Relaxed surfaces of Ni2ZrGe (Pnma)

Miller indices refer to the conventional cell with roughly a = 6.8 Å, b = 6.5 Å, c = 5.1 Å. A slab's termination, or an adsorbate's site, needn't be the most stable one. Unless it was free, the lattice is the bulk crystal's, which may come from another functional.

A (101) slab (12 Ge, 24 Ni and 12 Zr atoms), relaxed in RPBE:
48
Lattice="6.4883 0 0 0 8.8275 0 0 0 26.6991" pbc="T T F"
Zr 4.866 8.449 7.797
Ge 1.622 7.35 7.868
Ni 3.672 2.075 8.148
Ni 6.06 2.075 8.148
Zr 1.622 4.476 8.154
Ge 4.866 4.16 8.62
Ni 3.56 6.151 8.932
Ni 6.173 6.151 8.932
Ge 1.622 1.846 9.192
Ni 0.333 8.704 9.557
Ni 2.911 8.704 9.557
Ni 0.323 3.783 10.299
Ni 2.921 3.783 10.299
Zr 4.866 1.745 10.42
Ge 4.866 7.59 10.389
Zr 1.622 6.651 10.814
Zr 4.866 5.115 11.645
Zr 1.622 1.347 12.021
Ge 1.622 4.258 12.252
Ni 3.573 8.087 12.254
Ni 6.16 8.087 12.254
Ni 3.573 3.067 12.972
Ni 6.16 3.067 12.972
Ge 4.866 1.097 13.169
Ge 1.622 7.73 13.53
Ni 0.329 5.76 13.727
Ni 2.915 5.76 13.727
Ni 0.329 0.741 14.445
Ni 2.916 0.741 14.445
Ge 4.866 4.569 14.447
Zr 4.866 7.481 14.678
Zr 1.622 3.712 15.054
Zr 4.866 2.176 15.885
Ge 1.622 1.237 16.31
Zr 1.622 7.082 16.279
Ni 3.567 5.044 16.4
Ni 6.166 5.044 16.4
Ni 3.577 0.123 17.142
Ni 6.156 0.123 17.142
Ge 4.866 6.981 17.507
Ni 0.316 2.677 17.767
Ni 2.929 2.677 17.767
Ge 1.622 4.668 18.079
Zr 4.866 4.351 18.545
Ni 0.428 6.752 18.551
Ni 2.816 6.752 18.551
Ge 4.866 1.478 18.831
Zr 1.622 0.378 18.902

A (101) slab with H added as an adsorbate (12 Ge, 1 H, 24 Ni and 12 Zr atoms), relaxed in RPBE with the first 24 atoms held:
49
Lattice="6.4883 0 0 0 8.8275 0 0 0 26.6991" pbc="T T F"
Zr 4.866 8.449 6.547
Ge 1.622 7.35 6.618
Ni 3.672 2.075 6.898
Ni 6.06 2.075 6.898
Zr 1.622 4.476 6.904
Ge 4.866 4.16 7.37
Ni 3.56 6.151 7.682
Ni 6.173 6.151 7.682
Ge 1.622 1.846 7.942
Ni 0.333 8.704 8.307
Ni 2.911 8.704 8.307
Ni 0.323 3.783 9.049
Ni 2.921 3.783 9.049
Ge 4.866 7.59 9.139
Zr 4.866 1.745 9.17
Zr 1.622 6.651 9.564
Zr 4.866 5.115 10.395
Zr 1.622 1.347 10.771
Ge 1.622 4.258 11.002
Ni 3.573 8.087 11.004
Ni 6.16 8.087 11.004
Ni 3.573 3.067 11.722
Ni 6.16 3.067 11.722
Ge 4.866 1.097 11.919
Ge 1.622 7.728 12.269
Ni 0.329 5.759 12.492
Ni 2.915 5.758 12.492
Ni 0.326 0.735 13.188
Ni 2.917 0.735 13.188
Ge 4.867 4.57 13.214
Zr 4.866 7.482 13.443
Zr 1.621 3.703 13.79
Zr 4.865 2.162 14.632
Ge 1.622 1.228 15.044
Zr 1.623 7.084 15.009
Ni 3.56 5.059 15.174
Ni 6.172 5.061 15.174
Ni 3.571 0.101 15.875
Ni 6.16 0.099 15.871
Ge 4.864 6.977 16.299
Ni 0.308 2.654 16.504
Ni 2.936 2.652 16.508
Ge 1.622 4.617 16.784
Zr 4.866 4.323 17.308
Ni 0.419 6.686 17.329
Ni 2.821 6.687 17.331
Zr 1.617 0.45 17.641
Ge 4.868 1.432 17.59
H 1.619 7.208 18.376

A (101) slab with H added as an adsorbate (12 Ge, 1 H, 24 Ni and 12 Zr atoms), relaxed in RPBE with the first 24 atoms held:
49
Lattice="6.4883 0 0 0 8.8275 0 0 0 26.6991" pbc="T T F"
Zr 4.866 8.449 6.547
Ge 1.622 7.35 6.618
Ni 3.672 2.075 6.898
Ni 6.06 2.075 6.898
Zr 1.622 4.476 6.904
Ge 4.866 4.16 7.37
Ni 3.56 6.151 7.682
Ni 6.173 6.151 7.682
Ge 1.622 1.846 7.942
Ni 0.333 8.704 8.307
Ni 2.911 8.704 8.307
Ni 0.323 3.783 9.049
Ni 2.921 3.783 9.049
Ge 4.866 7.59 9.139
Zr 4.866 1.745 9.17
Zr 1.622 6.651 9.564
Zr 4.866 5.115 10.395
Zr 1.622 1.347 10.771
Ge 1.622 4.258 11.002
Ni 3.573 8.087 11.004
Ni 6.16 8.087 11.004
Ni 3.573 3.067 11.722
Ni 6.16 3.067 11.722
Ge 4.866 1.097 11.919
Ge 1.622 7.726 12.288
Ni 0.328 5.751 12.479
Ni 2.914 5.75 12.476
Ni 0.333 0.757 13.198
Ni 2.91 0.752 13.183
Ge 4.864 4.567 13.201
Zr 4.858 7.479 13.391
Zr 1.624 3.69 13.803
Zr 4.841 2.172 14.647
Zr 1.584 7.069 15.028
Ge 1.657 1.208 15.074
Ni 6.184 5.041 15.148
Ni 3.589 5.017 15.172
Ni 3.583 0.105 15.947
Ni 6.154 0.105 15.868
Ge 4.886 6.97 16.199
Ni 0.343 2.672 16.476
Ni 2.941 2.625 16.579
Ge 1.675 4.643 16.795
Ni 2.787 6.752 17.222
Zr 4.987 4.376 17.357
Ni 0.334 6.599 17.465
Ge 4.935 1.484 17.584
Zr 1.518 0.309 17.655
H 5.978 5.754 18.583

A (101) slab with H added as an adsorbate (12 Ge, 1 H, 24 Ni and 12 Zr atoms), relaxed in RPBE with the first 24 atoms held:
49
Lattice="6.4883 0 0 0 8.8275 0 0 0 26.6991" pbc="T T F"
Zr 4.866 8.449 6.547
Ge 1.622 7.35 6.618
Ni 3.672 2.075 6.898
Ni 6.06 2.075 6.898
Zr 1.622 4.476 6.904
Ge 4.866 4.16 7.37
Ni 3.56 6.151 7.682
Ni 6.173 6.151 7.682
Ge 1.622 1.846 7.942
Ni 0.333 8.704 8.307
Ni 2.911 8.704 8.307
Ni 0.323 3.783 9.049
Ni 2.921 3.783 9.049
Ge 4.866 7.59 9.139
Zr 4.866 1.745 9.17
Zr 1.622 6.651 9.564
Zr 4.866 5.115 10.395
Zr 1.622 1.347 10.771
Ge 1.622 4.258 11.002
Ni 3.573 8.087 11.004
Ni 6.16 8.087 11.004
Ni 3.573 3.067 11.722
Ni 6.16 3.067 11.722
Ge 4.866 1.097 11.919
Ge 1.622 7.719 12.31
Ni 0.331 5.74 12.478
Ni 2.914 5.74 12.478
Ni 0.336 0.759 13.19
Ni 2.909 0.759 13.19
Ge 4.866 4.56 13.207
Zr 4.866 7.476 13.331
Zr 1.622 3.681 13.813
Zr 4.866 2.165 14.652
Ge 1.622 1.199 15.08
Zr 1.622 7.058 15.08
Ni 3.557 5.011 15.167
Ni 6.176 5.011 15.167
Ni 3.577 0.093 15.93
Ni 6.156 0.093 15.93
Ge 4.866 6.95 16.073
Ni 0.325 2.64 16.542
Ni 2.919 2.64 16.542
Ge 1.622 4.644 16.854
Zr 4.866 4.348 17.342
Ni 0.348 6.687 17.342
Ni 2.896 6.687 17.342
Ge 4.866 1.455 17.598
Zr 1.622 0.324 17.667
H 4.866 6.107 18.375

A (101) slab with S added as an adsorbate (12 Ge, 24 Ni, 1 S and 12 Zr atoms), relaxed in RPBE with the first 24 atoms held:
49
Lattice="6.4883 0 0 0 8.8275 0 0 0 26.6991" pbc="T T F"
Zr 4.866 8.449 6.547
Ge 1.622 7.35 6.618
Ni 3.672 2.075 6.898
Ni 6.06 2.075 6.898
Zr 1.622 4.476 6.904
Ge 4.866 4.16 7.37
Ni 3.56 6.151 7.682
Ni 6.173 6.151 7.682
Ge 1.622 1.846 7.942
Ni 0.333 8.704 8.307
Ni 2.911 8.704 8.307
Ni 0.323 3.783 9.049
Ni 2.921 3.783 9.049
Ge 4.866 7.59 9.139
Zr 4.866 1.745 9.17
Zr 1.622 6.651 9.564
Zr 4.866 5.115 10.395
Zr 1.622 1.347 10.771
Ge 1.622 4.258 11.002
Ni 3.573 8.087 11.004
Ni 6.16 8.087 11.004
Ni 3.573 3.067 11.722
Ni 6.16 3.067 11.722
Ge 4.866 1.097 11.919
Ge 1.622 7.726 12.285
Ni 0.332 5.752 12.494
Ni 2.912 5.752 12.494
Ni 0.333 0.75 13.186
Ni 2.911 0.75 13.185
Ge 4.866 4.573 13.214
Zr 4.866 7.482 13.404
Zr 1.623 3.661 13.78
Zr 4.867 2.166 14.627
Zr 1.621 7.051 15.025
Ge 1.622 1.18 15.07
Ni 3.56 5.043 15.178
Ni 6.173 5.041 15.178
Ni 3.578 0.081 15.889
Ni 6.155 0.082 15.891
Ge 4.867 6.951 16.227
Ni 0.295 2.638 16.482
Ni 2.949 2.64 16.479
Ge 1.622 4.566 16.733
Zr 4.866 4.307 17.332
Ni 0.377 6.566 17.364
Ni 2.867 6.567 17.362
Ge 4.864 1.448 17.556
Zr 1.624 0.408 17.715
S 1.624 7.191 19.101

A (101) slab with S added as an adsorbate (12 Ge, 24 Ni, 1 S and 12 Zr atoms), relaxed in RPBE with the first 24 atoms held:
49
Lattice="6.4883 0 0 0 8.8275 0 0 0 26.6991" pbc="T T F"
Zr 4.866 8.449 6.547
Ge 1.622 7.35 6.618
Ni 3.672 2.075 6.898
Ni 6.06 2.075 6.898
Zr 1.622 4.476 6.904
Ge 4.866 4.16 7.37
Ni 3.56 6.151 7.682
Ni 6.173 6.151 7.682
Ge 1.622 1.846 7.942
Ni 0.333 8.704 8.307
Ni 2.911 8.704 8.307
Ni 0.323 3.783 9.049
Ni 2.921 3.783 9.049
Ge 4.866 7.59 9.139
Zr 4.866 1.745 9.17
Zr 1.622 6.651 9.564
Zr 4.866 5.115 10.395
Zr 1.622 1.347 10.771
Ge 1.622 4.258 11.002
Ni 3.573 8.087 11.004
Ni 6.16 8.087 11.004
Ni 3.573 3.067 11.722
Ni 6.16 3.067 11.722
Ge 4.866 1.097 11.919
Ge 1.622 7.719 12.305
Ni 0.332 5.742 12.483
Ni 2.911 5.743 12.483
Ni 0.333 0.754 13.19
Ni 2.912 0.754 13.193
Ge 4.865 4.56 13.2
Zr 4.865 7.48 13.343
Zr 1.621 3.682 13.819
Zr 4.865 2.168 14.642
Ge 1.619 1.187 15.078
Zr 1.62 7.043 15.071
Ni 3.563 5.001 15.168
Ni 6.166 5.003 15.167
Ni 3.577 0.088 15.886
Ni 6.153 0.088 15.894
Ge 4.864 6.937 16.077
Ni 0.334 2.64 16.53
Ni 2.903 2.642 16.527
Ge 1.616 4.68 16.821
Zr 4.864 4.307 17.383
Ni 0.328 6.732 17.462
Ni 2.91 6.73 17.46
Ge 4.86 1.443 17.551
Zr 1.625 0.287 17.675
S 4.858 6.366 18.779

A (201) slab (12 Ge, 24 Ni and 12 Zr atoms), relaxed in RPBE:
48
Lattice="6.4883 0 0 0 12.5412 0 0 0 23.6024" pbc="T T F"
Ni 3.694 12.171 7.61
Ni 6.038 12.171 7.61
Ge 1.622 11.394 8.124
Ge 4.866 8.12 8.314
Zr 1.622 1.658 8.404
Ni 0.339 9.499 8.517
Ni 2.905 9.499 8.517
Ge 4.866 1.303 8.795
Zr 1.622 7.217 8.889
Ge 1.622 4.459 9.013
Zr 4.866 5.484 9.283
Zr 4.866 10.917 9.604
Ni 3.538 3.021 9.713
Ni 6.195 3.021 9.713
Ni 0.321 0.264 10.121
Ni 2.923 0.264 10.121
Ni 3.598 7.888 10.459
Ni 6.134 7.888 10.459
Zr 1.622 10.064 10.918
Ni 0.332 5.331 11.1
Ni 2.912 5.331 11.1
Ge 4.866 3.925 11.544
Zr 1.622 2.973 11.69
Ge 1.622 7.268 11.689
Zr 4.866 1.131 11.912
Ge 4.866 9.377 11.913
Ge 1.622 0.179 12.058
Ni 3.577 11.315 12.502
Ni 6.156 11.315 12.502
Zr 4.866 6.582 12.684
Ni 0.354 8.758 13.144
Ni 2.89 8.758 13.144
Ni 3.565 3.841 13.481
Ni 6.167 3.841 13.481
Ni 0.293 1.084 13.889
Ni 2.951 1.084 13.889
Zr 1.622 5.728 13.998
Zr 1.622 11.162 14.319
Ge 4.866 12.187 14.59
Zr 4.866 9.429 14.713
Ge 1.622 2.802 14.807
Ni 3.583 7.147 15.085
Ni 6.149 7.147 15.085
Zr 4.866 2.447 15.199
Ge 1.622 8.526 15.289
Ge 4.866 5.252 15.478
Ni 0.45 4.475 15.992
Ni 2.794 4.475 15.992

A (201) slab with H added as an adsorbate (12 Ge, 1 H, 24 Ni and 12 Zr atoms), relaxed in RPBE with the first 24 atoms held:
49
Lattice="6.4883 0 0 0 12.5412 0 0 0 23.6024" pbc="T T F"
Ni 3.694 12.171 6.36
Ni 6.038 12.171 6.36
Ge 1.622 11.394 6.874
Ge 4.866 8.12 7.064
Zr 1.622 1.658 7.154
Ni 0.339 9.499 7.267
Ni 2.905 9.499 7.267
Ge 4.866 1.303 7.545
Zr 1.622 7.217 7.639
Ge 1.622 4.459 7.763
Zr 4.866 5.484 8.033
Zr 4.866 10.917 8.354
Ni 3.538 3.021 8.463
Ni 6.195 3.021 8.463
Ni 0.321 0.264 8.871
Ni 2.923 0.264 8.871
Ni 3.598 7.888 9.209
Ni 6.134 7.888 9.209
Zr 1.622 10.064 9.668
Ni 0.332 5.331 9.85
Ni 2.912 5.331 9.85
Ge 4.866 3.925 10.294
Zr 1.622 2.973 10.44
Ge 1.622 7.268 10.439
Zr 4.866 1.128 10.66
Ge 4.859 9.38 10.658
Ge 1.622 0.179 10.807
Ni 3.577 11.314 11.249
Ni 6.154 11.314 11.251
Zr 4.865 6.594 11.418
Ni 0.355 8.76 11.881
Ni 2.884 8.77 11.902
Ni 3.556 3.847 12.25
Ni 6.173 3.863 12.251
Ni 0.292 1.079 12.635
Ni 2.952 1.089 12.631
Zr 1.636 5.738 12.744
Zr 1.619 11.168 13.071
Ge 4.863 12.185 13.346
Zr 4.885 9.442 13.449
Ge 1.611 2.8 13.537
Ni 6.135 7.137 13.816
Ni 3.583 7.173 13.835
Zr 4.862 2.431 13.947
Ge 1.597 8.528 14.033
Ge 4.837 5.228 14.156
Ni 0.429 4.501 14.744
Ni 2.781 4.47 14.766
H 1.601 4.803 15.829

A (201) slab with H added as an adsorbate (12 Ge, 1 H, 24 Ni and 12 Zr atoms), relaxed in RPBE with the first 24 atoms held:
49
Lattice="6.4883 0 0 0 12.5412 0 0 0 23.6024" pbc="T T F"
Ni 3.694 12.171 6.36
Ni 6.038 12.171 6.36
Ge 1.622 11.394 6.874
Ge 4.866 8.12 7.064
Zr 1.622 1.658 7.154
Ni 0.339 9.499 7.267
Ni 2.905 9.499 7.267
Ge 4.866 1.303 7.545
Zr 1.622 7.217 7.639
Ge 1.622 4.459 7.763
Zr 4.866 5.484 8.033
Zr 4.866 10.917 8.354
Ni 3.538 3.021 8.463
Ni 6.195 3.021 8.463
Ni 0.321 0.264 8.871
Ni 2.923 0.264 8.871
Ni 3.598 7.888 9.209
Ni 6.134 7.888 9.209
Zr 1.622 10.064 9.668
Ni 0.332 5.331 9.85
Ni 2.912 5.331 9.85
Ge 4.866 3.925 10.294
Zr 1.622 2.973 10.44
Ge 1.622 7.268 10.439
Zr 4.846 1.132 10.659
Ge 4.892 9.383 10.664
Ge 1.641 0.175 10.808
Ni 6.146 11.336 11.2
Ni 3.567 11.301 11.302
Zr 4.866 6.598 11.412
Ni 2.89 8.739 11.837
Ni 0.366 8.815 11.944
Ni 6.185 3.797 12.241
Ni 3.59 3.922 12.233
Ni 0.319 1.152 12.588
Ni 2.954 0.97 12.7
Zr 1.527 5.734 12.77
Zr 1.528 11.156 13.074
Ge 4.967 12.211 13.324
Ge 1.757 2.818 13.507
Zr 4.72 9.461 13.467
Ni 3.633 7.036 13.785
Ni 6.183 7.329 13.884
Zr 4.937 2.46 14.047
Ge 1.78 8.53 14.05
Ge 5.125 5.261 14.101
Ni 2.884 4.626 14.628
Ni 0.456 4.084 14.957
H 6.009 3.022 15.754

A (201) slab with S added as an adsorbate (12 Ge, 24 Ni, 1 S and 12 Zr atoms), relaxed in RPBE with the first 24 atoms held:
49
Lattice="6.4883 0 0 0 12.5412 0 0 0 23.6024" pbc="T T F"
Ni 3.694 12.171 6.36
Ni 6.038 12.171 6.36
Ge 1.622 11.394 6.874
Ge 4.866 8.12 7.064
Zr 1.622 1.658 7.154
Ni 0.339 9.499 7.267
Ni 2.905 9.499 7.267
Ge 4.866 1.303 7.545
Zr 1.622 7.217 7.639
Ge 1.622 4.459 7.763
Zr 4.866 5.484 8.033
Zr 4.866 10.917 8.354
Ni 3.538 3.021 8.463
Ni 6.195 3.021 8.463
Ni 0.321 0.264 8.871
Ni 2.923 0.264 8.871
Ni 3.598 7.888 9.209
Ni 6.134 7.888 9.209
Zr 1.622 10.064 9.668
Ni 0.332 5.331 9.85
Ni 2.912 5.331 9.85
Ge 4.866 3.925 10.294
Zr 1.622 2.973 10.44
Ge 1.622 7.268 10.439
Zr 4.877 1.138 10.632
Ge 4.832 9.375 10.705
Ge 1.59 0.166 10.808
Ni 3.594 11.352 11.129
Ni 6.167 11.303 11.316
Zr 4.856 6.592 11.415
Ni 0.354 8.736 11.843
Ni 2.855 8.874 11.991
Ni 3.547 3.782 12.216
Ni 6.151 3.891 12.223
Ni 2.897 1.161 12.566
Ni 0.251 1.007 12.665
Zr 1.718 5.652 12.757
Zr 1.729 11.187 13.139
Ge 4.705 12.226 13.265
Ge 1.499 2.776 13.567
Zr 5.13 9.515 13.563
Ni 6.103 6.957 13.744
Zr 4.845 2.445 13.946
Ni 3.62 7.331 13.869
Ge 1.509 8.318 13.985
Ge 4.586 5.233 14.162
Ni 0.268 4.545 14.652
Ni 2.62 4.33 14.874
S 0.64 10.167 15.224

A (201) slab with S added as an adsorbate (12 Ge, 24 Ni, 1 S and 12 Zr atoms), relaxed in RPBE with the first 24 atoms held:
49
Lattice="6.4883 0 0 0 12.5412 0 0 0 23.6024" pbc="T T F"
Ni 3.694 12.171 6.36
Ni 6.038 12.171 6.36
Ge 1.622 11.394 6.874
Ge 4.866 8.12 7.064
Zr 1.622 1.658 7.154
Ni 0.339 9.499 7.267
Ni 2.905 9.499 7.267
Ge 4.866 1.303 7.545
Zr 1.622 7.217 7.639
Ge 1.622 4.459 7.763
Zr 4.866 5.484 8.033
Zr 4.866 10.917 8.354
Ni 3.538 3.021 8.463
Ni 6.195 3.021 8.463
Ni 0.321 0.264 8.871
Ni 2.923 0.264 8.871
Ni 3.598 7.888 9.209
Ni 6.134 7.888 9.209
Zr 1.622 10.064 9.668
Ni 0.332 5.331 9.85
Ni 2.912 5.331 9.85
Ge 4.866 3.925 10.294
Zr 1.622 2.973 10.44
Ge 1.622 7.268 10.439
Zr 4.865 1.139 10.647
Ge 4.873 9.377 10.693
Ge 1.625 0.177 10.8
Ni 3.575 11.319 11.24
Ni 6.153 11.324 11.225
Zr 4.862 6.61 11.426
Ni 0.35 8.745 11.912
Ni 2.897 8.732 11.886
Ni 6.179 3.741 12.21
Ni 3.568 3.771 12.222
Ni 0.307 1.099 12.619
Ni 2.951 1.076 12.63
Zr 1.589 5.764 12.795
Zr 1.608 11.157 13.05
Ge 4.885 12.216 13.301
Ge 1.647 2.802 13.561
Zr 4.829 9.489 13.571
Ge 4.957 5.186 13.94
Ni 3.592 7.129 13.945
Zr 4.873 2.405 13.974
Ni 6.166 7.215 13.982
Ge 1.665 8.567 14.034
Ni 2.874 4.483 14.718
Ni 0.474 4.418 14.796
S 4.836 8.137 15.613

A (201) slab with S added as an adsorbate (12 Ge, 24 Ni, 1 S and 12 Zr atoms), relaxed in RPBE with the first 24 atoms held:
49
Lattice="6.4883 0 0 0 12.5412 0 0 0 23.6024" pbc="T T F"
Ni 3.694 12.171 6.36
Ni 6.038 12.171 6.36
Ge 1.622 11.394 6.874
Ge 4.866 8.12 7.064
Zr 1.622 1.658 7.154
Ni 0.339 9.499 7.267
Ni 2.905 9.499 7.267
Ge 4.866 1.303 7.545
Zr 1.622 7.217 7.639
Ge 1.622 4.459 7.763
Zr 4.866 5.484 8.033
Zr 4.866 10.917 8.354
Ni 3.538 3.021 8.463
Ni 6.195 3.021 8.463
Ni 0.321 0.264 8.871
Ni 2.923 0.264 8.871
Ni 3.598 7.888 9.209
Ni 6.134 7.888 9.209
Zr 1.622 10.064 9.668
Ni 0.332 5.331 9.85
Ni 2.912 5.331 9.85
Ge 4.866 3.925 10.294
Zr 1.622 2.973 10.44
Ge 1.622 7.268 10.439
Zr 4.866 1.132 10.66
Ge 4.864 9.378 10.685
Ge 1.621 0.181 10.795
Ni 3.577 11.32 11.239
Ni 6.155 11.319 11.24
Zr 4.866 6.613 11.423
Ni 0.346 8.705 11.929
Ni 2.896 8.706 11.933
Ni 3.55 3.809 12.232
Ni 6.182 3.808 12.233
Ni 0.288 1.106 12.612
Ni 2.956 1.108 12.61
Zr 1.623 5.764 12.704
Zr 1.622 11.297 13.101
Ge 4.865 12.16 13.338
Zr 4.866 9.392 13.495
Ge 1.621 2.796 13.604
Ge 4.864 5.232 13.939
Zr 4.865 2.427 13.975
Ni 3.439 7.134 14.039
Ni 6.283 7.134 14.028
Ge 1.617 8.753 14.04
Ni 0.393 4.496 14.72
Ni 2.852 4.49 14.723
S 1.625 6.19 15.487

A (110) slab (8 Ge, 16 Ni and 8 Zr atoms), relaxed in RPBE:
32
Lattice="5.1431 0 0 0 9.6733 0 0 0 23.3538" pbc="T T F"
Ge 1.943 9.369 7.313
Ni 0.553 1.509 7.757
Ge 4.45 3.462 8.073
Zr 1.912 4.543 8.158
Ni 2.277 7.137 8.179
Ni 4.453 5.856 8.415
Zr 4.467 8.743 8.37
Ni 3.062 1.542 8.538
Ni 2.127 9.083 9.886
Ge 0.815 7.039 10.038
Zr 0.705 1.888 10.236
Ni 3.182 3.525 10.267
Ni 0.492 4.54 10.34
Zr 3.355 6.247 10.793
Ni 4.579 8.832 10.999
Ge 3.276 1.196 11.104
Ge 1.868 4.125 12.25
Ni 0.564 6.163 12.355
Zr 1.788 8.748 12.56
Ni 4.652 0.781 13.013
Ni 1.961 1.796 13.087
Zr 4.438 3.433 13.118
Ge 4.328 7.955 13.315
Ni 3.016 5.912 13.468
Ni 2.082 3.779 14.816
Ni 0.69 9.139 14.939
Zr 0.676 6.251 14.984
Zr 3.231 0.778 15.196
Ni 2.866 7.857 15.175
Ge 0.693 1.859 15.28
Ni 4.591 3.812 15.597
Ge 3.2 5.625 16.041

A (110) slab with H added as an adsorbate (16 Ge, 1 H, 32 Ni and 16 Zr atoms), relaxed in RPBE with the first 32 atoms held:
65
Lattice="-10.2863 0 0 -5.1431 -9.6733 0 0 0 23.3538" pbc="T T F"
Ge -8.344 -0.304 6.063
Ge -3.2 -0.304 6.063
Ni -9.734 -8.164 6.507
Ni -4.591 -8.164 6.507
Ge -10.979 -6.211 6.823
Ge -5.836 -6.211 6.823
Zr -8.374 -5.13 6.908
Zr -3.231 -5.13 6.908
Ni -8.009 -2.536 6.929
Ni -2.866 -2.536 6.929
Zr -5.819 -0.93 7.12
Zr -0.676 -0.93 7.12
Ni -10.977 -3.818 7.165
Ni -5.833 -3.818 7.165
Ni -12.368 -8.131 7.288
Ni -7.225 -8.131 7.288
Ni -8.159 -0.591 8.636
Ni -3.016 -0.591 8.636
Ge -9.471 -2.634 8.788
Ge -4.328 -2.634 8.788
Zr -9.581 -7.785 8.986
Zr -4.438 -7.785 8.986
Ni -12.248 -6.148 9.017
Ni -7.105 -6.148 9.017
Ni -9.795 -5.133 9.09
Ni -4.652 -5.133 9.09
Zr -12.074 -3.426 9.543
Zr -6.931 -3.426 9.543
Ni -5.707 -0.841 9.749
Ni -0.564 -0.841 9.749
Ge -12.154 -8.478 9.854
Ge -7.011 -8.478 9.854
Ge -8.424 -5.537 11.002
Ge -3.281 -5.531 11.008
Ni -9.737 -3.504 11.11
Ni -4.597 -3.507 11.107
Zr -8.501 -0.933 11.315
Zr -3.363 -0.932 11.274
Ni -10.759 -8.895 11.765
Ni -5.633 -8.894 11.763
Ni -13.468 -7.873 11.826
Ni -8.327 -7.881 11.829
Zr -10.999 -6.229 11.856
Zr -5.856 -6.246 11.854
Ge -11.113 -1.703 12.07
Ge -5.954 -1.701 12.095
Ni -7.269 -3.756 12.219
Ni -2.138 -3.737 12.225
Ni -13.357 -5.907 13.56
Ni -8.204 -5.901 13.559
Zr -4.486 -3.48 13.723
Zr -9.627 -3.424 13.735
Ni -9.607 -0.555 13.709
Ni -4.456 -0.522 13.728
Zr -12.205 -8.917 13.931
Zr -7.053 -8.878 13.944
Ni -7.427 -1.837 13.946
Ge -9.607 -7.803 14
Ge -4.454 -7.827 14.013
Ni -2.254 -1.855 13.971
Ni -10.838 -5.868 14.34
Ni -5.708 -5.881 14.342
Ge -12.244 -4.09 14.79
Ge -7.102 -4.07 14.8
H -3.209 -0.863 14.828

A (110) slab with S added as an adsorbate (16 Ge, 32 Ni, 1 S and 16 Zr atoms), relaxed in RPBE with the first 32 atoms held:
65
Lattice="-10.2863 0 0 -5.1431 -9.6733 0 0 0 23.3538" pbc="T T F"
Ge -8.344 -0.304 6.063
Ge -3.2 -0.304 6.063
Ni -9.734 -8.164 6.507
Ni -4.591 -8.164 6.507
Ge -10.979 -6.211 6.823
Ge -5.836 -6.211 6.823
Zr -8.374 -5.13 6.908
Zr -3.231 -5.13 6.908
Ni -8.009 -2.536 6.929
Ni -2.866 -2.536 6.929
Zr -5.819 -0.93 7.12
Zr -0.676 -0.93 7.12
Ni -10.977 -3.818 7.165
Ni -5.833 -3.818 7.165
Ni -12.368 -8.131 7.288
Ni -7.225 -8.131 7.288
Ni -8.159 -0.591 8.636
Ni -3.016 -0.591 8.636
Ge -9.471 -2.634 8.788
Ge -4.328 -2.634 8.788
Zr -9.581 -7.785 8.986
Zr -4.438 -7.785 8.986
Ni -12.248 -6.148 9.017
Ni -7.105 -6.148 9.017
Ni -9.795 -5.133 9.09
Ni -4.652 -5.133 9.09
Zr -12.074 -3.426 9.543
Zr -6.931 -3.426 9.543
Ni -5.707 -0.841 9.749
Ni -0.564 -0.841 9.749
Ge -12.154 -8.478 9.854
Ge -7.011 -8.478 9.854
Ge -8.443 -5.522 11.008
Ge -3.282 -5.537 11.005
Ni -9.739 -3.492 11.118
Ni -4.589 -3.51 11.101
Zr -8.506 -0.909 11.289
Zr -3.365 -0.936 11.312
Ni -10.805 -8.918 11.788
Ni -5.628 -8.905 11.768
Ni -13.454 -7.876 11.804
Ni -8.336 -7.881 11.814
Zr -5.885 -6.205 11.813
Zr -11.001 -6.264 11.853
Ge -11.097 -1.706 12.096
Ge -5.975 -1.722 12.057
Ni -2.117 -3.765 12.215
Ni -7.297 -3.73 12.231
Ni -8.239 -5.929 13.545
Ni -13.343 -5.933 13.558
Zr -9.638 -3.489 13.746
Zr -4.482 -3.44 13.716
Ni -4.474 -0.571 13.698
Ge -4.523 -7.816 13.819
Ni -9.713 -0.544 13.821
Zr -7.094 -8.948 13.935
Ni -2.297 -1.861 13.944
Ge -9.599 -7.849 14.016
Ni -7.334 -1.92 14
Zr -12.218 -8.778 14.066
Ni -10.86 -5.914 14.35
Ni -5.659 -5.889 14.334
Ge -7.106 -4.175 14.76
Ge -12.257 -4.107 14.795
S -8.339 -0.782 15.531

A (110) slab with S added as an adsorbate (16 Ge, 32 Ni, 1 S and 16 Zr atoms), relaxed in RPBE with the first 32 atoms held:
65
Lattice="-10.2863 0 0 -5.1431 -9.6733 0 0 0 23.3538" pbc="T T F"
Ge -8.344 -0.304 6.063
Ge -3.2 -0.304 6.063
Ni -9.734 -8.164 6.507
Ni -4.591 -8.164 6.507
Ge -10.979 -6.211 6.823
Ge -5.836 -6.211 6.823
Zr -8.374 -5.13 6.908
Zr -3.231 -5.13 6.908
Ni -8.009 -2.536 6.929
Ni -2.866 -2.536 6.929
Zr -5.819 -0.93 7.12
Zr -0.676 -0.93 7.12
Ni -10.977 -3.818 7.165
Ni -5.833 -3.818 7.165
Ni -12.368 -8.131 7.288
Ni -7.225 -8.131 7.288
Ni -8.159 -0.591 8.636
Ni -3.016 -0.591 8.636
Ge -9.471 -2.634 8.788
Ge -4.328 -2.634 8.788
Zr -9.581 -7.785 8.986
Zr -4.438 -7.785 8.986
Ni -12.248 -6.148 9.017
Ni -7.105 -6.148 9.017
Ni -9.795 -5.133 9.09
Ni -4.652 -5.133 9.09
Zr -12.074 -3.426 9.543
Zr -6.931 -3.426 9.543
Ni -5.707 -0.841 9.749
Ni -0.564 -0.841 9.749
Ge -12.154 -8.478 9.854
Ge -7.011 -8.478 9.854
Ge -8.42 -5.555 11.003
Ge -3.293 -5.544 11.001
Ni -9.719 -3.525 11.1
Ni -4.565 -3.506 11.134
Zr -8.501 -0.928 11.325
Zr -3.369 -0.913 11.266
Ni -10.784 -8.906 11.764
Ni -5.69 -8.911 11.802
Ni -13.505 -7.89 11.817
Ni -8.294 -7.892 11.823
Zr -11.019 -6.219 11.824
Zr -5.856 -6.248 11.88
Ge -11.111 -1.741 12.008
Ge -5.948 -1.758 12.059
Ni -7.28 -3.765 12.224
Ni -2.162 -3.758 12.233
Ni -13.403 -5.956 13.555
Ni -8.189 -5.904 13.562
Zr -9.635 -3.432 13.725
Ni -9.659 -0.581 13.71
Ni -4.722 -0.504 13.764
Zr -12.276 -8.831 13.946
Ge -9.617 -7.82 13.852
Zr -4.445 -3.34 13.875
Ni -7.448 -1.784 13.906
Ge -4.56 -7.854 14.015
Ni -2.013 -1.969 14.002
Zr -7.121 -8.955 14.076
Ni -10.798 -5.936 14.338
Ni -5.687 -5.826 14.355
Ge -12.232 -4.24 14.764
Ge -7.103 -4.037 14.781
S -3.453 -1.145 15.414
